Relaxed structures from a DFT study of tBuOH adsorbed on hydroxylated α-Al2O3(0001), with 15.3 bridging OH per nm²

They can include metastable forms and reference structures, such as a clean host or a free molecule. Learned potentials proposed many of the starting structures, and made any amorphous part.

The free adsorbate (C4H10O), relaxed in r2SCAN+rVV10:
15
C4H10O
C -0.404 1.463 0
C -0.149 -0.024 -0.184
C -0.565 -0.806 1.058
C 1.314 -0.287 -0.525
O -0.979 -0.408 -1.294
H 0.185 1.854 0.829
H -1.46 1.639 0.206
H -0.136 2.004 -0.908
H -1.621 -0.635 1.273
H -0.413 -1.878 0.907
H 0.022 -0.505 1.928
H 1.485 -1.354 -0.69
H 1.59 0.25 -1.434
H 1.972 0.035 0.284
H -0.841 -1.347 -1.45

A slab (Al49C4H31O85), relaxed in r2SCAN+rVV10 with the first 35 atoms held:
169
Lattice="12.5758 0 0 -6.2879 10.891 0 0 0 28" pbc="T T F"
Al 0.001 0 5
Al 8.085 1.556 5
Al 3.594 3.112 5
Al -0.897 4.668 5
Al 7.187 6.224 5
Al 2.696 7.78 5
Al -1.796 9.335 5
O 11.002 0.59 5.137
O 1.299 1.069 5.137
O 3.871 1.453 5.137
O 6.511 2.146 5.137
O 9.383 2.625 5.137
O -0.621 3.009 5.137
O 2.019 3.702 5.137
O 4.892 4.181 5.137
O 7.464 4.565 5.137
O -2.472 5.258 5.137
O 0.401 5.737 5.137
O 2.972 6.121 5.137
O 5.612 6.814 5.137
O -4.091 7.293 5.137
O -1.519 7.677 5.137
O 1.121 8.369 5.137
O 3.994 8.848 5.137
O 6.565 9.233 5.137
O -3.37 9.925 5.137
O -0.498 10.404 5.137
O 2.074 10.789 5.137
Al 5.391 1.038 6.002
Al 0.899 2.594 6.002
Al 8.984 4.149 6.002
Al 4.492 5.705 6.002
Al 0.001 7.261 6.002
Al -4.49 8.817 6.002
Al 3.594 10.373 6.002
Al 2.695 0.519 6.281
Al 10.78 2.075 6.281
Al 6.289 3.631 6.28
Al 1.796 5.188 6.281
Al -2.694 6.743 6.281
Al 5.39 8.299 6.282
Al 0.899 9.854 6.28
O 4.275 0.066 7.281
O 6.789 0.559 7.278
O 9.599 0.933 7.279
O -0.215 1.621 7.281
O 2.298 2.116 7.279
O 5.107 2.489 7.279
O 7.869 3.177 7.28
O 10.382 3.671 7.277
O 0.616 4.044 7.279
O 3.377 4.733 7.281
O 5.89 5.227 7.278
O 8.699 5.601 7.278
O -1.115 6.289 7.278
O 1.399 6.783 7.277
O 4.207 7.156 7.281
O 6.969 7.845 7.281
O -3.093 8.339 7.278
O -0.284 8.713 7.277
O 2.48 9.401 7.279
O 4.993 9.894 7.279
O -4.775 10.269 7.279
Al 3.594 3.111 8.146
Al 0.001 -0.001 8.152
Al 8.088 1.554 8.15
Al -0.897 4.667 8.151
Al 7.188 6.222 8.151
Al 2.694 7.78 8.154
Al -1.795 9.334 8.151
Al 5.389 1.037 8.61
Al 0.896 2.596 8.614
Al 8.982 4.149 8.611
Al 4.487 5.708 8.61
Al -0.002 7.263 8.611
Al -4.494 8.818 8.612
Al 3.592 10.372 8.613
O 8.361 0.12 9.463
O 11.187 0.477 9.469
O 1.113 0.966 9.468
O 3.868 1.676 9.461
O 6.697 2.033 9.465
O 9.197 2.52 9.466
O -0.624 3.231 9.463
O 2.204 3.593 9.476
O 4.707 4.076 9.466
O 7.463 4.789 9.463
O -2.29 5.144 9.466
O 0.208 5.628 9.457
O 2.967 6.34 9.467
O 5.795 6.699 9.47
O 8.298 7.188 9.466
O -1.521 7.902 9.461
O 1.306 8.263 9.459
O 3.806 8.742 9.467
O 6.564 9.457 9.466
O -3.188 9.814 9.469
O -0.685 10.301 9.466
Al 2.695 0.517 10.388
Al 10.781 2.074 10.388
Al 6.296 3.629 10.38
Al 1.781 5.192 10.392
Al -2.692 6.74 10.385
Al 5.39 8.297 10.389
Al 0.9 9.851 10.385
Al 12.553 0.021 10.725
Al 8.065 1.574 10.721
Al 3.582 3.12 10.709
Al -0.92 4.685 10.723
Al 7.166 6.245 10.723
Al 2.669 7.794 10.729
Al -1.82 9.355 10.722
O 6.94 0.443 11.611
H 4.825 0.598 11.645
O 9.605 1.098 11.568
O -0.423 1.543 11.629
O 2.456 2.009 11.617
O 5.123 2.648 11.557
O 7.665 3.097 11.627
O -2.046 3.555 11.61
H 8.422 3.708 11.648
O 0.619 4.224 11.58
O 3.211 4.659 11.62
O 6.045 5.108 11.617
H 3.954 5.292 11.599
O 8.706 5.766 11.567
O -1.322 6.211 11.62
O 1.527 6.674 11.572
H -0.563 6.82 11.633
O 4.217 7.317 11.561
O 6.764 7.765 11.63
O -2.944 8.223 11.61
O -0.279 8.884 11.568
O 2.272 9.318 11.631
O 5.141 9.778 11.612
O -4.768 10.44 11.571
O -2.22 10.878 11.627
H 0.325 2.164 11.658
H 7.518 8.378 11.653
H 3.026 9.931 11.651
H 7.343 0.151 12.433
H 2.852 1.714 12.441
H -1.652 3.277 12.44
H 6.466 4.806 12.426
H -2.543 7.933 12.433
H 5.531 9.488 12.439
H 9.776 1.356 12.473
H 5.32 2.872 12.465
H 0.732 4.475 12.503
H 8.878 6.025 12.472
H 1.69 6.462 12.5
H 4.368 7.554 12.475
H -0.115 9.144 12.473
H -4.603 10.698 12.477
H 2.592 4.843 13.128
O 2.026 5.148 13.89
H 4.593 5.912 14.037
H 4.033 3.495 14.496
H 3.534 7.193 14.669
C 3.957 6.207 14.877
C 2.83 5.193 15.073
C 3.402 3.802 15.334
H 2.592 3.077 15.438
H 4.582 6.282 15.769
H 1.469 6.598 15.97
H 4.009 3.783 16.242
C 1.903 5.623 16.198
H 1.091 4.904 16.311
H 2.444 5.694 17.143

A slab (Al49C4H31O85), relaxed in r2SCAN+rVV10 with the first 35 atoms held:
169
Lattice="12.5758 0 0 -6.2879 10.891 0 0 0 28" pbc="T T F"
Al 0.001 0 5
Al 8.085 1.556 5
Al 3.594 3.112 5
Al -0.897 4.668 5
Al 7.187 6.224 5
Al 2.696 7.78 5
Al -1.796 9.335 5
O 11.002 0.59 5.137
O 1.299 1.069 5.137
O 3.871 1.453 5.137
O 6.511 2.146 5.137
O 9.383 2.625 5.137
O -0.621 3.009 5.137
O 2.019 3.702 5.137
O 4.892 4.181 5.137
O 7.464 4.565 5.137
O -2.472 5.258 5.137
O 0.401 5.737 5.137
O 2.972 6.121 5.137
O 5.612 6.814 5.137
O -4.091 7.293 5.137
O -1.519 7.677 5.137
O 1.121 8.369 5.137
O 3.994 8.848 5.137
O 6.565 9.233 5.137
O -3.37 9.925 5.137
O -0.498 10.404 5.137
O 2.074 10.789 5.137
Al 5.391 1.038 6.002
Al 0.899 2.594 6.002
Al 8.984 4.149 6.002
Al 4.492 5.705 6.002
Al 0.001 7.261 6.002
Al -4.49 8.817 6.002
Al 3.594 10.373 6.002
Al 2.695 0.519 6.282
Al 10.78 2.075 6.281
Al 6.289 3.631 6.281
Al 1.798 5.187 6.281
Al -2.693 6.743 6.28
Al 5.389 8.299 6.281
Al 0.899 9.854 6.28
O 4.274 0.066 7.282
O 6.788 0.559 7.278
O 9.597 0.933 7.277
O -0.215 1.622 7.28
O 2.298 2.115 7.279
O 5.106 2.489 7.28
O 7.868 3.177 7.281
O 10.382 3.67 7.278
O 0.616 4.044 7.279
O 3.378 4.732 7.281
O 5.891 5.227 7.279
O 8.7 5.601 7.279
O -1.114 6.288 7.28
O 1.399 6.782 7.277
O 4.209 7.155 7.279
O 6.97 7.845 7.281
O -3.093 8.338 7.279
O -0.284 8.712 7.278
O 2.478 9.401 7.279
O 4.992 9.894 7.277
O -4.776 10.267 7.281
Al 7.187 6.223 8.146
Al -0.001 0 8.155
Al 8.086 1.554 8.151
Al 3.594 3.111 8.153
Al -0.895 4.665 8.15
Al 2.696 7.778 8.151
Al -1.795 9.334 8.151
Al 5.386 1.038 8.612
Al 0.897 2.592 8.613
Al 8.982 4.148 8.61
Al 4.489 5.707 8.614
Al 0 7.261 8.61
Al -4.496 8.819 8.611
Al 3.591 10.374 8.611
O 8.359 0.122 9.462
O 11.187 0.482 9.46
O 1.112 0.961 9.47
O 3.869 1.677 9.466
O 6.693 2.034 9.469
O 9.196 2.521 9.466
O -0.622 3.231 9.464
O 2.204 3.588 9.469
O 4.706 4.077 9.469
O 7.461 4.787 9.461
O -2.285 5.144 9.464
O 0.214 5.631 9.466
O 2.969 6.342 9.462
O 5.798 6.703 9.475
O 8.301 7.187 9.465
O -1.52 7.9 9.462
O 1.303 8.255 9.466
O 3.802 8.74 9.457
O 6.559 9.451 9.468
O -3.188 9.811 9.471
O -0.685 10.299 9.466
Al 2.695 0.517 10.391
Al 10.781 2.071 10.385
Al 6.288 3.628 10.388
Al 1.799 5.185 10.388
Al -2.686 6.74 10.378
Al 5.374 8.302 10.391
Al 0.901 9.851 10.385
Al 12.551 0.015 10.73
Al 8.061 1.575 10.722
Al 3.57 3.132 10.726
Al -0.918 4.685 10.721
Al 7.176 6.23 10.708
Al 2.674 7.796 10.723
Al -1.817 9.357 10.723
O 6.936 0.443 11.61
O 9.602 1.103 11.568
O -0.424 1.539 11.631
O 2.446 1.998 11.611
O 5.113 2.661 11.571
O 7.661 3.098 11.627
O -2.043 3.554 11.611
H 8.418 3.708 11.645
O 0.622 4.209 11.568
O 3.17 4.654 11.63
O 6.05 5.121 11.617
O 8.718 5.759 11.554
O -1.318 6.208 11.627
O 1.547 6.666 11.61
H -0.562 6.819 11.649
O 4.212 7.333 11.576
O 6.806 7.77 11.615
O -2.938 8.218 11.615
H 7.547 8.405 11.598
O -0.277 8.877 11.567
O 2.27 9.322 11.62
O 5.122 9.784 11.577
H 3.029 9.931 11.635
O -4.766 10.425 11.566
O -2.219 10.876 11.631
H 4.823 0.598 11.654
H 0.332 2.151 11.652
H 3.918 5.276 11.655
H 7.336 0.154 12.433
H 2.833 1.709 12.441
H -1.641 3.263 12.433
H 6.445 4.824 12.441
H 1.941 6.388 12.441
H -2.519 7.917 12.425
H 9.766 1.361 12.474
H 5.279 2.917 12.478
H 0.792 4.468 12.473
H 8.925 5.973 12.463
H 4.333 7.565 12.504
H -0.105 9.134 12.472
H 5.288 9.58 12.505
H -4.613 10.652 12.483
H 6.173 7.931 13.101
O 5.621 8.194 13.888
H -4.358 8.733 14.135
H 7.49 6.315 14.236
C -4.965 8.932 15.023
H -5.308 9.969 14.982
H 6.002 5.869 15.086
C 6.867 6.534 15.108
C 6.408 7.991 15.066
H -4.332 8.812 15.905
H 7.451 6.324 16.007
C 5.506 8.309 16.246
H 5.145 9.336 16.174
H 4.643 7.641 16.25
H 6.043 8.194 17.189

A slab (Al49C4H31O85), relaxed in r2SCAN+rVV10 with the first 35 atoms held:
169
Lattice="12.5758 0 0 -6.2879 10.891 0 0 0 28" pbc="T T F"
Al 0.001 0 5
Al 8.085 1.556 5
Al 3.594 3.112 5
Al -0.897 4.668 5
Al 7.187 6.224 5
Al 2.696 7.78 5
Al -1.796 9.335 5
O 11.002 0.59 5.137
O 1.299 1.069 5.137
O 3.871 1.453 5.137
O 6.511 2.146 5.137
O 9.383 2.625 5.137
O -0.621 3.009 5.137
O 2.019 3.702 5.137
O 4.892 4.181 5.137
O 7.464 4.565 5.137
O -2.472 5.258 5.137
O 0.401 5.737 5.137
O 2.972 6.121 5.137
O 5.612 6.814 5.137
O -4.091 7.293 5.137
O -1.519 7.677 5.137
O 1.121 8.369 5.137
O 3.994 8.848 5.137
O 6.565 9.233 5.137
O -3.37 9.925 5.137
O -0.498 10.404 5.137
O 2.074 10.789 5.137
Al 5.391 1.038 6.002
Al 0.899 2.594 6.002
Al 8.984 4.149 6.002
Al 4.492 5.705 6.002
Al 0.001 7.261 6.002
Al -4.49 8.817 6.002
Al 3.594 10.373 6.002
Al 2.696 0.519 6.281
Al 10.781 2.075 6.28
Al 6.288 3.632 6.281
Al 1.797 5.187 6.281
Al -2.695 6.743 6.282
Al 5.391 8.298 6.281
Al 0.899 9.854 6.28
O 4.276 0.065 7.281
O 6.789 0.56 7.279
O 9.598 0.933 7.279
O -0.216 1.621 7.28
O 2.298 2.115 7.277
O 5.108 2.488 7.28
O 7.868 3.177 7.282
O 10.381 3.67 7.278
O 0.614 4.045 7.278
O 3.376 4.733 7.278
O 5.891 5.227 7.277
O 8.698 5.6 7.281
O -1.115 6.289 7.281
O 1.398 6.783 7.278
O 4.207 7.157 7.277
O 6.971 7.845 7.28
O -3.092 8.338 7.279
O -0.283 8.713 7.28
O 2.479 9.401 7.28
O 4.993 9.894 7.278
O -4.773 10.268 7.279
Al 8.086 1.555 8.146
Al 3.594 3.111 8.151
Al -0.898 4.666 8.151
Al 7.185 6.223 8.155
Al 2.696 7.777 8.15
Al -1.796 9.334 8.152
Al -6.284 10.889 8.151
Al 5.387 1.04 8.613
Al 0.897 2.594 8.611
Al 8.978 4.152 8.612
Al 4.489 5.707 8.611
Al -0.004 7.261 8.612
Al -4.493 8.815 8.613
Al 3.594 10.371 8.609
O 8.361 0.119 9.461
O 11.188 0.477 9.466
O 1.113 0.964 9.466
O 3.868 1.675 9.463
O 6.695 2.033 9.479
O 9.198 2.519 9.466
O -0.622 3.233 9.462
O 2.201 3.588 9.466
O 4.7 4.073 9.456
O 7.457 4.783 9.469
O -2.289 5.145 9.469
O 0.213 5.632 9.466
O 2.97 6.345 9.462
O 5.798 6.706 9.46
O 8.299 7.185 9.469
O -1.52 7.901 9.466
O 1.304 8.257 9.468
O 3.807 8.744 9.466
O 6.565 9.456 9.464
O -3.186 9.813 9.469
O -0.683 10.302 9.468
Al 2.696 0.518 10.388
Al 10.787 2.074 10.383
Al 6.274 3.632 10.393
Al 1.798 5.184 10.385
Al -2.694 6.741 10.393
Al 5.392 8.294 10.386
Al 0.899 9.851 10.382
Al 12.556 0.018 10.722
Al 8.074 1.565 10.71
Al 3.572 3.13 10.723
Al -0.919 4.689 10.723
Al 7.163 6.239 10.73
Al 2.672 7.797 10.721
Al -1.818 9.356 10.725
O 6.959 0.445 11.627
O 9.614 1.094 11.562
O -0.421 1.542 11.627
O 2.447 1.998 11.613
O 5.109 2.67 11.578
O 7.695 3.096 11.626
O -2.045 3.554 11.609
H 8.438 3.728 11.623
O 0.621 4.21 11.567
O 3.168 4.656 11.621
O 6.02 5.118 11.577
H 3.924 5.268 11.633
O 8.708 5.76 11.565
O -1.32 6.209 11.63
O 1.546 6.667 11.609
O 4.213 7.326 11.568
O 6.762 7.763 11.629
O -2.944 8.224 11.611
O -0.275 8.885 11.57
O 2.275 9.323 11.627
O 5.142 9.778 11.61
H 3.037 9.927 11.64
O -4.768 10.434 11.569
O -2.218 10.879 11.629
H 4.812 0.615 11.651
H 0.334 2.154 11.65
H -0.566 6.822 11.653
H 7.517 8.375 11.653
H 7.404 0.106 12.409
H 2.851 1.718 12.438
H -1.649 3.269 12.436
H 1.944 6.379 12.434
H -2.562 7.937 12.443
H 5.539 9.489 12.435
H 9.802 1.34 12.467
H 5.247 2.97 12.487
H 0.792 4.465 12.472
H 6.175 4.928 12.508
H 8.86 5.979 12.484
H 4.378 7.583 12.474
H -0.114 9.148 12.476
H -4.6 10.696 12.474
H 7.061 3.197 13.168
H 5.691 0.972 13.884
O 6.498 3.52 13.919
H 8.166 1.417 14.185
C 5.514 1.507 14.82
H 4.517 1.952 14.772
C 6.561 2.602 15.02
C 7.961 1.999 15.088
H 8.71 2.79 15.167
H 5.528 0.79 15.644
H 8.063 1.335 15.948
H 5.284 3.895 16.171
C 6.258 3.413 16.27
H 7.011 4.19 16.41
H 6.24 2.775 17.155

A slab (Al49C4H31O85), relaxed in r2SCAN+rVV10 with the first 35 atoms held:
169
Lattice="12.5758 0 0 -6.2879 10.891 0 0 0 28" pbc="T T F"
Al 0.001 0 5
Al 8.085 1.556 5
Al 3.594 3.112 5
Al -0.897 4.668 5
Al 7.187 6.224 5
Al 2.696 7.78 5
Al -1.796 9.335 5
O 11.002 0.59 5.137
O 1.299 1.069 5.137
O 3.871 1.453 5.137
O 6.511 2.146 5.137
O 9.383 2.625 5.137
O -0.621 3.009 5.137
O 2.019 3.702 5.137
O 4.892 4.181 5.137
O 7.464 4.565 5.137
O -2.472 5.258 5.137
O 0.401 5.737 5.137
O 2.972 6.121 5.137
O 5.612 6.814 5.137
O -4.091 7.293 5.137
O -1.519 7.677 5.137
O 1.121 8.369 5.137
O 3.994 8.848 5.137
O 6.565 9.233 5.137
O -3.37 9.925 5.137
O -0.498 10.404 5.137
O 2.074 10.789 5.137
Al 5.391 1.038 6.002
Al 0.899 2.594 6.002
Al 8.984 4.149 6.002
Al 4.492 5.705 6.002
Al 0.001 7.261 6.002
Al -4.49 8.817 6.002
Al 3.594 10.373 6.002
Al 2.696 0.519 6.281
Al 10.78 2.075 6.281
Al 6.289 3.631 6.28
Al 1.797 5.188 6.281
Al -2.694 6.742 6.28
Al 5.39 8.299 6.282
Al 0.899 9.854 6.28
O 4.275 0.066 7.281
O 6.789 0.559 7.278
O 9.599 0.933 7.279
O -0.215 1.621 7.281
O 2.298 2.116 7.279
O 5.107 2.489 7.279
O 7.869 3.177 7.28
O 10.382 3.671 7.277
O 0.616 4.044 7.279
O 3.376 4.733 7.282
O 5.889 5.226 7.278
O 8.698 5.601 7.278
O -1.115 6.289 7.278
O 1.399 6.783 7.277
O 4.206 7.155 7.282
O 6.969 7.845 7.281
O -3.093 8.339 7.278
O -0.284 8.713 7.277
O 2.48 9.401 7.28
O 4.992 9.894 7.279
O -4.775 10.269 7.28
Al 3.595 3.111 8.147
Al 8.088 1.554 8.151
Al -0.897 4.667 8.151
Al 7.187 6.222 8.151
Al 2.694 7.779 8.155
Al -1.795 9.333 8.15
Al -6.287 10.89 8.152
Al 5.391 1.036 8.609
Al 0.895 2.596 8.613
Al 8.981 4.149 8.61
Al 4.486 5.708 8.612
Al -0.002 7.262 8.611
Al -4.495 8.817 8.612
Al 3.592 10.371 8.613
O 8.361 0.12 9.464
O 11.187 0.477 9.469
O 1.114 0.967 9.468
O 3.87 1.675 9.461
O 6.696 2.033 9.466
O 9.197 2.52 9.466
O -0.624 3.231 9.463
O 2.204 3.589 9.479
O 4.706 4.075 9.467
O 7.462 4.788 9.462
O -2.29 5.144 9.466
O 0.209 5.629 9.456
O 2.966 6.339 9.47
O 5.795 6.701 9.469
O 8.298 7.187 9.466
O -1.522 7.901 9.462
O 1.306 8.262 9.46
O 3.807 8.741 9.469
O 6.564 9.457 9.466
O -3.188 9.813 9.468
O -0.685 10.3 9.466
Al 2.695 0.516 10.382
Al 10.78 2.074 10.387
Al 6.296 3.629 10.382
Al 1.782 5.188 10.393
Al -2.694 6.739 10.385
Al 5.39 8.297 10.393
Al 0.901 9.85 10.385
Al 12.554 0.021 10.724
Al 8.064 1.574 10.722
Al 3.583 3.121 10.711
Al -0.92 4.686 10.722
Al 7.165 6.245 10.723
Al 2.671 7.795 10.73
Al -1.819 9.353 10.721
O 6.938 0.443 11.61
H 4.835 0.591 11.64
O 9.604 1.099 11.569
O -0.422 1.544 11.628
O 2.469 2 11.629
H 0.319 2.172 11.65
O 5.123 2.65 11.562
O 7.664 3.097 11.627
O -2.044 3.554 11.612
O 0.617 4.226 11.578
O 3.202 4.652 11.628
O 6.04 5.11 11.609
H 3.945 5.284 11.625
O 8.705 5.765 11.567
O -1.323 6.212 11.62
O 1.528 6.674 11.576
H -0.567 6.824 11.632
O 4.216 7.317 11.566
O 6.765 7.765 11.63
O -2.945 8.223 11.609
O -0.279 8.882 11.568
O 2.27 9.319 11.63
O 5.141 9.78 11.611
O -4.766 10.442 11.57
O -2.216 10.878 11.627
H 8.419 3.71 11.651
H 7.519 8.378 11.653
H 3.025 9.931 11.653
H 7.337 0.154 12.434
H 2.918 1.659 12.407
H -1.64 3.273 12.437
H 6.436 4.825 12.436
H -2.547 7.934 12.434
H 5.524 9.492 12.442
H 9.773 1.361 12.473
H 5.315 2.893 12.467
H 0.753 4.531 12.485
H 8.877 6.021 12.472
H 1.68 6.485 12.508
H 4.368 7.537 12.484
H -0.114 9.139 12.474
H -4.608 10.707 12.476
H 2.561 4.755 13.176
H 1.209 2.533 13.844
O 1.995 5.084 13.922
H 3.675 3.004 14.235
H -0.002 3.493 14.703
C 0.998 3.057 14.778
C 2.027 4.16 15.021
C 3.429 3.571 15.137
H 4.165 4.369 15.255
H 0.993 2.334 15.597
H 3.503 2.897 15.992
H 0.695 5.436 16.127
C 1.67 4.965 16.26
H 2.41 5.749 16.429
H 1.629 4.324 17.142

A slab (Al49C4H31O85), relaxed in r2SCAN+rVV10 with the first 35 atoms held:
169
Lattice="12.5758 0 0 -6.2879 10.891 0 0 0 28" pbc="T T F"
Al 0.001 0 5
Al 8.085 1.556 5
Al 3.594 3.112 5
Al -0.897 4.668 5
Al 7.187 6.224 5
Al 2.696 7.78 5
Al -1.796 9.335 5
O 11.002 0.59 5.137
O 1.299 1.069 5.137
O 3.871 1.453 5.137
O 6.511 2.146 5.137
O 9.383 2.625 5.137
O -0.621 3.009 5.137
O 2.019 3.702 5.137
O 4.892 4.181 5.137
O 7.464 4.565 5.137
O -2.472 5.258 5.137
O 0.401 5.737 5.137
O 2.972 6.121 5.137
O 5.612 6.814 5.137
O -4.091 7.293 5.137
O -1.519 7.677 5.137
O 1.121 8.369 5.137
O 3.994 8.848 5.137
O 6.565 9.233 5.137
O -3.37 9.925 5.137
O -0.498 10.404 5.137
O 2.074 10.789 5.137
Al 5.391 1.038 6.002
Al 0.899 2.594 6.002
Al 8.984 4.149 6.002
Al 4.492 5.705 6.002
Al 0.001 7.261 6.002
Al -4.49 8.817 6.002
Al 3.594 10.373 6.002
Al 2.696 0.519 6.281
Al 10.78 2.075 6.281
Al 6.29 3.631 6.28
Al 1.797 5.188 6.281
Al -2.694 6.742 6.281
Al 5.39 8.299 6.282
Al 0.899 9.854 6.28
O 4.276 0.066 7.281
O 6.789 0.559 7.278
O 9.599 0.933 7.279
O -0.215 1.621 7.281
O 2.298 2.116 7.279
O 5.107 2.489 7.278
O 7.869 3.177 7.28
O 10.382 3.671 7.277
O 0.616 4.044 7.28
O 3.376 4.733 7.282
O 5.89 5.226 7.278
O 8.699 5.601 7.278
O -1.115 6.289 7.279
O 1.399 6.782 7.277
O 4.207 7.155 7.282
O 6.97 7.845 7.281
O -3.093 8.339 7.278
O -0.284 8.713 7.277
O 2.48 9.401 7.28
O 4.993 9.894 7.279
O -4.775 10.268 7.28
Al 3.595 3.111 8.146
Al 8.088 1.554 8.151
Al -0.897 4.667 8.151
Al 7.187 6.222 8.151
Al 2.694 7.779 8.155
Al -1.795 9.333 8.15
Al -6.287 10.89 8.152
Al 5.391 1.036 8.609
Al 0.896 2.596 8.613
Al 8.982 4.149 8.611
Al 4.487 5.708 8.612
Al -0.002 7.262 8.611
Al -4.495 8.817 8.612
Al 3.592 10.371 8.613
O 8.362 0.12 9.464
O 11.187 0.478 9.469
O 1.114 0.967 9.468
O 3.87 1.675 9.46
O 6.697 2.033 9.465
O 9.198 2.52 9.466
O -0.623 3.231 9.464
O 2.204 3.589 9.478
O 4.707 4.075 9.465
O 7.463 4.788 9.462
O -2.289 5.144 9.466
O 0.21 5.629 9.457
O 2.966 6.339 9.469
O 5.796 6.7 9.469
O 8.298 7.187 9.466
O -1.521 7.901 9.462
O 1.307 8.261 9.46
O 3.807 8.741 9.469
O 6.565 9.457 9.466
O -3.187 9.813 9.468
O -0.684 10.3 9.466
Al 2.695 0.515 10.381
Al 10.781 2.074 10.388
Al 6.297 3.629 10.382
Al 1.783 5.188 10.393
Al -2.693 6.739 10.385
Al 5.391 8.297 10.393
Al 0.901 9.85 10.385
Al 12.555 0.021 10.725
Al 8.065 1.574 10.722
Al 3.584 3.12 10.709
Al -0.918 4.686 10.723
Al 7.165 6.245 10.723
Al 2.672 7.795 10.73
Al -1.819 9.353 10.721
O 6.939 0.443 11.61
H 4.835 0.591 11.64
O 9.605 1.099 11.569
O -0.421 1.544 11.629
O 2.469 2.001 11.627
O 5.124 2.65 11.561
O 7.664 3.097 11.627
O -2.043 3.554 11.613
O 0.62 4.225 11.58
O 3.205 4.653 11.623
O 6.04 5.109 11.609
H 3.949 5.284 11.62
O 8.706 5.765 11.567
O -1.323 6.212 11.621
O 1.53 6.673 11.578
H -0.567 6.824 11.633
O 4.217 7.316 11.565
O 6.765 7.765 11.63
O -2.944 8.222 11.609
O -0.278 8.882 11.568
O 2.271 9.319 11.63
O 5.141 9.78 11.611
O -4.766 10.441 11.57
O -2.216 10.878 11.627
H 0.321 2.171 11.651
H 8.419 3.71 11.65
H 7.519 8.377 11.653
H 3.026 9.931 11.653
H 7.336 0.154 12.435
H 2.915 1.659 12.407
H -1.64 3.274 12.438
H 6.436 4.824 12.436
H -2.547 7.934 12.434
H 5.524 9.492 12.443
H 9.773 1.36 12.473
H 5.316 2.892 12.466
H 0.758 4.524 12.489
H 8.878 6.02 12.472
H 1.686 6.486 12.509
H 4.369 7.536 12.484
H -0.113 9.139 12.474
H -4.606 10.704 12.476
H 2.578 4.761 13.161
H 1.228 2.532 13.886
O 2.027 5.077 13.924
H 3.709 2.984 14.137
C 1.069 3.057 14.831
H 0.07 3.5 14.808
C 2.117 4.153 15.017
C 3.52 3.555 15.051
H 4.267 4.348 15.122
H 1.103 2.332 15.648
H 3.643 2.882 15.902
H 0.863 5.435 16.205
C 1.84 4.955 16.279
H 2.595 5.732 16.407
H 1.845 4.31 17.16
